Relaxed surfaces of YNb3O6 (P63/mcm)

Miller indices refer to the conventional cell with roughly a = 5.1 Å, c = 11.3 Å. A slab's termination, or an adsorbate's site, needn't be the most stable one. Unless it was free, the lattice is the bulk crystal's, which may come from another functional.

A (11-24) slab (36 Nb, 72 O and 12 Y atoms), relaxed in r2SCAN with the first 46 atoms held:
120
Lattice="8.753 0 0 0 15.3385 0 0 0 26.7038" pbc="T T F"
O 1.429 6.947 11.271
O 4.376 6.913 11.31
O 7.324 6.947 11.271
O 0 3.284 11.49
O 2.948 3.319 11.451
O 5.805 3.319 11.451
Y 0 1.009 11.691
Y 0 8.679 11.691
O 2.948 14.039 11.931
O 5.805 14.039 11.931
O 0 14.073 11.891
O 1.429 10.41 12.111
O 4.376 10.444 12.072
O 7.324 10.41 12.111
Nb 0 11.972 12.308
Nb 2.899 11.951 12.333
Nb 5.854 11.951 12.333
Nb 1.477 3.741 12.95
Nb 7.276 3.741 12.95
Nb 4.376 3.72 12.974
O 0 5.248 13.211
O 2.948 5.282 13.172
O 5.805 5.282 13.172
O 4.376 1.619 13.391
O 1.429 1.654 13.352
O 7.324 1.654 13.352
Y 4.376 7.014 13.592
Y 4.376 14.683 13.592
O 1.429 12.374 13.831
O 4.376 12.408 13.792
O 7.324 12.374 13.831
O 2.948 8.745 14.012
O 5.805 8.745 14.012
O 0 8.779 13.972
Nb 1.477 10.286 14.233
Nb 4.376 10.307 14.209
Nb 7.276 10.286 14.233
Nb 0 2.055 14.875
Nb 2.899 2.076 14.851
Nb 5.854 2.076 14.851
O 1.429 3.617 15.072
O 4.376 3.583 15.111
O 7.324 3.617 15.072
O 0 15.293 15.292
O 2.948 15.327 15.253
O 5.805 15.327 15.253
O 8.751 1.943 7.78
O 8.694 6.378 7.821
O 2.964 6.647 7.842
Y 0.002 12.384 8.024
O 2.924 1.925 8.238
O 5.821 1.923 8.229
Y 0.014 4.129 8.216
O 1.439 13.934 8.171
O 7.317 13.934 8.171
O 4.377 14.049 8.252
Nb 0.001 0.247 8.546
Nb 2.903 0.104 8.647
Nb 5.85 0.104 8.646
Nb 1.475 7.098 9.124
Nb 4.311 7.022 9.16
Nb 7.308 7.052 9.151
O 5.763 8.534 9.217
O 0 8.526 9.434
O 2.95 8.6 9.472
O 7.312 4.947 9.59
O 1.441 4.972 9.59
O 4.373 4.982 9.605
Y 4.377 2.732 9.674
Y 4.393 10.137 9.919
O 1.427 0.401 10.096
O 4.378 0.447 10.103
O 7.327 0.403 10.094
O 0 12.085 10.126
O 2.963 12.062 10.178
O 5.8 12.065 10.178
Nb 1.489 13.622 10.434
Nb 4.378 13.643 10.401
Nb 7.266 13.624 10.435
Nb 0.003 5.394 11.112
Nb 2.896 5.406 11.071
Nb 5.853 5.405 11.06
Y 0 5.292 15.545
Y 0 13.037 15.467
O 2.941 10.721 15.742
O 5.812 10.721 15.742
O 0 10.754 15.688
O 1.43 7.065 15.908
O 4.377 7.107 15.877
O 7.323 7.066 15.908
Nb 0 8.643 16.144
Nb 2.891 8.612 16.129
Nb 5.862 8.612 16.13
Nb 1.475 0.42 16.77
Nb 4.376 0.366 16.757
Nb 7.278 0.42 16.77
O 0 1.851 16.932
O 2.971 1.938 16.971
O 5.782 1.938 16.971
O 4.376 13.601 16.976
O 1.444 13.576 17.164
O 7.309 13.576 17.164
Y 4.377 3.805 17.31
Y 4.376 11.362 17.309
O 1.471 8.909 17.616
O 7.282 8.909 17.616
O 4.376 9.064 17.609
O 0 5.498 17.727
O 2.999 5.431 17.87
O 5.754 5.432 17.87
Nb 4.376 6.969 17.937
Nb 1.475 6.938 17.963
Nb 7.278 6.938 17.963
Nb 2.921 14.016 18.571
Nb 5.832 14.016 18.571
Nb 0 14.12 18.598
O 1.496 0.137 18.845
O 7.257 0.137 18.845
O 4.376 0.101 18.857
O 4.376 12.656 19.221

A (21-30) slab (42 Nb, 84 O and 14 Y atoms), relaxed in r2SCAN:
140
Lattice="11.5376 0 0 0 13.3704 0 0 0 28.5753" pbc="T T F"
Nb 2.884 0.688 7.875
O 1.509 2.016 8.258
O 4.26 2.016 8.258
Nb 2.884 11.14 8.387
Nb 2.884 8.314 8.935
O 1.579 12.751 8.857
O 4.19 12.751 8.857
O 1.63 9.868 9.348
O 4.139 9.868 9.348
Nb 2.884 5.464 9.423
O 7.289 5.4 9.452
O 10.017 5.4 9.452
Y 5.779 0.991 9.605
Y 11.528 0.991 9.605
O 7.367 2.477 9.901
O 9.939 2.477 9.901
Nb 2.884 2.652 9.854
Nb 8.653 6.77 9.907
O 1.533 6.995 9.933
O 4.236 6.995 9.933
Nb 8.653 4.021 10.33
O 7.369 13.123 10.427
O 9.937 13.123 10.427
O 1.564 4.173 10.451
O 4.204 4.173 10.451
Nb 2.884 13.031 10.505
Nb 8.653 1.238 10.978
O 1.594 1.309 11.009
O 4.175 1.309 11.009
Nb 2.884 10.186 11.016
O 7.344 10.268 11.027
O 9.962 10.268 11.027
Y 0.008 5.718 11.052
Y 5.761 5.718 11.052
Nb 8.653 11.761 11.424
O 7.359 7.289 11.475
O 9.947 7.289 11.475
Nb 2.884 7.354 11.588
O 1.591 11.776 11.609
O 4.178 11.776 11.609
Nb 8.653 8.915 11.931
O 7.388 4.443 12.001
O 9.918 4.443 12.001
Nb 2.884 4.445 12.137
O 1.591 8.939 12.157
O 4.177 8.939 12.157
O 7.353 1.589 12.642
O 9.953 1.589 12.642
Nb 8.653 6.05 12.629
Y 5.797 10.489 12.577
Y 11.509 10.489 12.577
Nb 2.884 1.609 12.653
O 1.595 6.04 12.653
O 4.174 6.04 12.653
Nb 8.653 3.186 13.132
O 7.37 12.064 13.115
O 9.936 12.064 13.115
O 1.578 3.174 13.236
O 4.191 3.174 13.236
Nb 2.884 12.123 13.246
O 7.364 9.251 13.641
O 9.943 9.251 13.641
Nb 8.653 0.28 13.688
O 1.581 0.364 13.786
O 4.188 0.364 13.786
Nb 2.884 9.216 13.826
Nb 8.653 10.821 14.242
Y 0 1.91 14.288
Y 5.769 1.91 14.288
Nb 2.884 6.37 14.334
O 7.353 6.364 14.276
O 9.953 6.364 14.276
O 1.584 10.827 14.299
O 4.185 10.827 14.299
Nb 8.653 7.974 14.749
O 7.35 3.456 14.789
O 9.956 3.456 14.789
Nb 2.884 3.54 14.887
O 1.595 7.939 14.934
O 4.174 7.939 14.934
O 7.347 0.646 15.339
O 9.96 0.646 15.339
Nb 8.653 5.068 15.329
Nb 2.884 0.634 15.443
O 1.601 5.126 15.46
O 4.168 5.126 15.46
O 1.584 2.231 15.933
O 4.185 2.231 15.933
Nb 8.653 2.211 15.923
Nb 2.884 11.14 15.947
O 7.363 11.15 15.923
O 9.943 11.15 15.923
Y 0.028 6.701 15.999
Y 5.74 6.701 15.999
O 7.36 8.252 16.418
O 9.946 8.252 16.418
Nb 8.653 12.745 16.438
Nb 2.884 8.276 16.645
O 1.619 12.748 16.574
O 4.149 12.748 16.574
O 7.36 5.415 16.967
O 9.946 5.415 16.967
Nb 8.653 9.837 16.987
O 1.59 9.901 17.101
O 4.179 9.901 17.101
Nb 2.884 5.43 17.151
O 1.575 6.923 17.549
O 4.194 6.923 17.549
Y 5.776 11.473 17.523
Y 11.53 11.473 17.523
O 7.363 2.511 17.566
O 9.943 2.511 17.566
Nb 2.884 2.582 17.597
Nb 8.653 7.005 17.559
O 1.6 4.067 18.148
O 4.169 4.067 18.148
Nb 8.653 4.159 18.07
O 7.333 13.018 18.125
O 9.973 13.018 18.125
Nb 2.884 13.169 18.245
O 7.301 10.196 18.642
O 10.005 10.196 18.642
Nb 8.653 1.168 18.721
O 1.599 1.344 18.674
O 4.17 1.344 18.674
Nb 2.884 10.42 18.668
Y 0.01 2.829 18.971
Y 5.759 2.829 18.971
O 1.52 11.79 19.123
O 4.249 11.79 19.123
O 7.399 7.323 19.228
O 9.908 7.323 19.228
Nb 8.653 11.726 19.153
Nb 8.653 8.877 19.641
O 7.347 4.44 19.719
O 9.959 4.44 19.719
Nb 8.653 6.051 20.188
O 7.277 1.804 20.317
O 10.029 1.804 20.317
Nb 8.653 3.132 20.7
